Relaxed structures: Hf2Fe12P7

In Hf2Fe12P7, one Hf atom in 4 (18-fold site) was replaced by Zr or Ta. All runs used one cell of 42 atoms, in which the atoms and the lattice relaxed.

Hf2Fe12P7 (P-6), spin-polarized, relaxed in PBEsol:
{"group": "P-6", "cell": {"a": 8.731, "c": 3.537}, "sites": [["Fe", "3j", 0.1773, 0.787, 0], ["Fe", "3j", 0.3948, 0.0974, 0], ["Fe", "3k", 0.1151, 0.5463, 0.5], ["Fe", "3k", 0.2809, 0.2291, 0.5], ["Hf", "1a", 0, 0, 0], ["Hf", "1f", "2/3", "1/3", 0.5], ["P", "1c", "1/3", "2/3", 0], ["P", "3j", 0.4491, 0.369, 0], ["P", "3k", 0.044, 0.2617, 0.5]]}

Zr substituting for Hf (18-fold site) in Hf2Fe12P7 (P-6), 1 in 4, spin-polarized, relaxed in PBEsol:
{"group": "P-6", "cell": {"a": 8.735, "c": 7.08}, "sites": [["Fe", "3j", 0.0972, 0.7022, 0], ["Fe", "3j", 0.3904, 0.1773, 0], ["Fe", "3k", 0.0973, 0.7023, 0.5], ["Fe", "3k", 0.3904, 0.1773, 0.5], ["Fe", "6l", 0.0519, 0.2815, 0.2505], ["Fe", "6l", 0.5465, 0.4313, 0.25], ["Hf", "1b", 0, 0, 0.5], ["Hf", "2h", "1/3", "2/3", 0.2498], ["P", "1e", "2/3", "1/3", 0], ["P", "1f", "2/3", "1/3", 0.5], ["P", "3j", 0.0802, 0.4487, 0], ["P", "3k", 0.0802, 0.4492, 0.5], ["P", "6l", 0.2622, 0.2181, 0.2502], ["Zr", "1a", 0, 0, 0]]}

Ta substituting for Hf (18-fold site) in Hf2Fe12P7 (P-6), 1 in 4, spin-polarized, relaxed in PBEsol:
{"group": "P-6", "cell": {"a": 8.726, "c": 7.052}, "sites": [["Fe", "3j", 0.0989, 0.7048, 0], ["Fe", "3j", 0.3895, 0.1773, 0], ["Fe", "3k", 0.0987, 0.7037, 0.5], ["Fe", "3k", 0.3902, 0.1777, 0.5], ["Fe", "6l", 0.0505, 0.2777, 0.2477], ["Fe", "6l", 0.5446, 0.4332, 0.25], ["Hf", "1b", 0, 0, 0.5], ["Hf", "2h", "1/3", "2/3", 0.2502], ["P", "1e", "2/3", "1/3", 0], ["P", "1f", "2/3", "1/3", 0.5], ["P", "3j", 0.0791, 0.4502, 0], ["P", "3k", 0.0792, 0.4485, 0.5], ["P", "6l", 0.261, 0.2175, 0.2497], ["Ta", "1a", 0, 0, 0]]}
